Relaxed point defects in ScSe2 (C2/m)

Each is one defect in a periodic cell, named by the atoms that it adds and removes. Nearby atoms may have rearranged, and its site needn't be the most stable one. Unless it was free, the lattice is the bulk crystal's, which may come from another functional.

One interstitial H atom (HSc16Se32, charge +1), loosely relaxed in HSE06:
49
Lattice="0.9087 7.7821 -5.2898 0.9087 -7.7821 -5.2898 -14.2571 0 -0.035" pbc="T T T"
Sc -10.161 0.028 -9.513
Se -4.868 0.027 -9.43
Se -8.293 -1.924 -9.125
Se -1.15 0.025 -9.116
Se -8.295 1.981 -9.124
H -5.767 0.032 -7.172
Se -10.444 -3.965 -6.812
Se -3.233 -1.93 -6.774
Se -10.338 0.023 -6.804
Se -3.234 1.953 -6.77
Se -10.443 4.011 -6.812
Se -6.62 -3.86 -6.457
Sc -8.652 -2.093 -6.48
Sc -8.652 2.139 -6.478
Se -6.619 3.906 -6.457
Sc -8.5 -5.826 -6.435
Se 0.522 -5.83 -6.411
Sc -1.358 -3.883 -6.408
Se 0.529 -1.937 -6.405
Sc -1.357 0.009 -6.404
Se 0.529 1.957 -6.414
Sc -1.358 3.9 -6.407
Se 0.521 5.85 -6.402
Sc -8.496 5.873 -6.436
Se -6.851 0.024 -6.137
Se -12.956 -5.817 -4.224
Sc -3.897 -5.796 -4.192
Sc -11.1 -3.856 -4.226
Se -5.811 -3.862 -4.241
Sc -3.863 -1.967 -4.183
Se -12.968 -1.912 -4.211
Sc -11.071 0.028 -4.224
Se -12.966 1.968 -4.22
Sc -3.863 2.022 -4.179
Sc -11.1 3.916 -4.225
Se -5.812 3.916 -4.241
Se -12.957 5.872 -4.215
Sc -3.898 5.851 -4.194
Se -5.721 0.028 -4.091
Se -9.2 -1.918 -3.874
Se -9.202 1.975 -3.871
Se -2.029 -3.886 -3.815
Se -2.054 0.025 -3.823
Se -2.029 3.939 -3.815
Se -4.139 -1.936 -1.492
Se -11.257 0.022 -1.514
Se -4.139 1.959 -1.489
Sc -2.275 0.008 -1.114
Se -7.524 0.025 -1.048

One interstitial H atom (HSc16Se32, atomic moments summing to 0.6 μB), relaxed in HSE06:
49
Lattice="0.9087 7.7821 -5.2898 0.9087 -7.7821 -5.2898 -14.2571 0 -0.035" pbc="T T T"
Sc -10.149 -0.09 -9.51
Se -4.914 -0.08 -9.542
Se -8.259 -2.025 -9.191
Se -8.263 1.869 -9.155
Se -1.129 -0.034 -9.148
H -5.842 3.912 -7.246
Se -10.434 -3.819 -6.821
Se -3.251 -1.881 -6.815
Se -10.54 -0.008 -6.833
Se -3.257 2.008 -6.809
Se -10.411 3.963 -6.818
Sc -8.571 -5.74 -6.478
Sc -8.589 -1.873 -6.475
Se -6.699 0.092 -6.456
Sc -8.728 1.86 -6.517
Se 0.49 -5.757 -6.443
Se -6.692 -3.792 -6.386
Sc -1.383 -3.816 -6.442
Se 0.498 -1.876 -6.424
Sc -1.37 0.073 -6.445
Se 0.496 2.025 -6.447
Sc -1.378 3.967 -6.443
Se 0.5 5.913 -6.435
Se -6.893 3.965 -6.198
Se -12.941 -5.925 -4.269
Se -12.937 -2.038 -4.25
Se -5.827 -0.07 -4.258
Se -12.943 1.852 -4.268
Se -12.942 5.746 -4.259
Sc -3.925 -5.923 -4.236
Sc -11.053 -3.977 -4.227
Se -5.792 -3.97 -4.197
Sc -3.931 -2.002 -4.236
Sc -11.054 -0.086 -4.214
Sc -3.895 1.83 -4.229
Sc -11.052 3.803 -4.228
Sc -3.882 5.815 -4.22
Se -5.73 3.82 -4.148
Se -2.085 -3.946 -3.866
Se -9.17 -2.021 -3.86
Se -2.049 -0.075 -3.858
Se -9.166 1.872 -3.896
Se -2.069 3.832 -3.864
Se -4.172 -1.89 -1.52
Se -11.42 0.161 -1.541
Se -4.164 2.006 -1.529
Sc -9.604 -1.715 -1.222
Se -7.593 0.088 -1.164
Sc -2.285 0.075 -1.157

One interstitial H atom (HSc16Se32, charge -1), relaxed in HSE06:
49
Lattice="0.9087 7.7821 -5.2898 0.9087 -7.7821 -5.2898 -14.2571 0 -0.035" pbc="T T T"
Sc -10.131 -0.115 -9.523
Se -4.889 -0.122 -9.545
Se -8.248 -2.043 -9.182
Se -1.107 -0.08 -9.137
Se -8.251 1.842 -9.149
H -5.845 3.922 -7.255
Se -10.547 0.028 -6.852
Se -10.449 -3.794 -6.834
Se -3.278 -1.845 -6.815
Se -3.284 2.038 -6.81
Se -10.43 3.99 -6.829
Sc -8.582 -5.716 -6.473
Sc -8.601 -1.853 -6.468
Se -6.716 0.123 -6.451
Sc -8.732 1.897 -6.508
Se 0.469 -5.717 -6.437
Se -6.712 -3.759 -6.394
Sc -1.409 -3.783 -6.441
Se 0.47 -1.836 -6.412
Sc -1.399 0.112 -6.443
Se 0.474 2.067 -6.439
Sc -1.404 4.001 -6.443
Se 0.47 5.956 -6.423
Se -6.918 4.006 -6.232
Se -12.923 -5.954 -4.272
Se -5.799 -0.11 -4.26
Se -12.924 1.821 -4.271
Se -12.923 5.714 -4.258
Sc -3.904 -5.954 -4.229
Sc -11.036 -4 -4.236
Se -5.778 -4.012 -4.2
Se -12.923 -2.069 -4.248
Sc -3.912 -2.041 -4.23
Sc -11.036 -0.114 -4.226
Sc -3.871 1.808 -4.224
Sc -11.033 3.778 -4.236
Se -5.699 3.766 -4.156
Sc -3.87 5.763 -4.214
Se -2.053 -3.982 -3.857
Se -9.159 -2.042 -3.856
Se -9.153 1.842 -3.883
Se -2.03 3.799 -3.856
Se -2.022 -0.117 -3.847
Se -11.427 0.183 -1.559
Se -4.199 -1.855 -1.523
Se -4.195 2.039 -1.525
Sc -9.607 -1.7 -1.216
Se -7.606 0.12 -1.162
Sc -2.317 0.115 -1.157
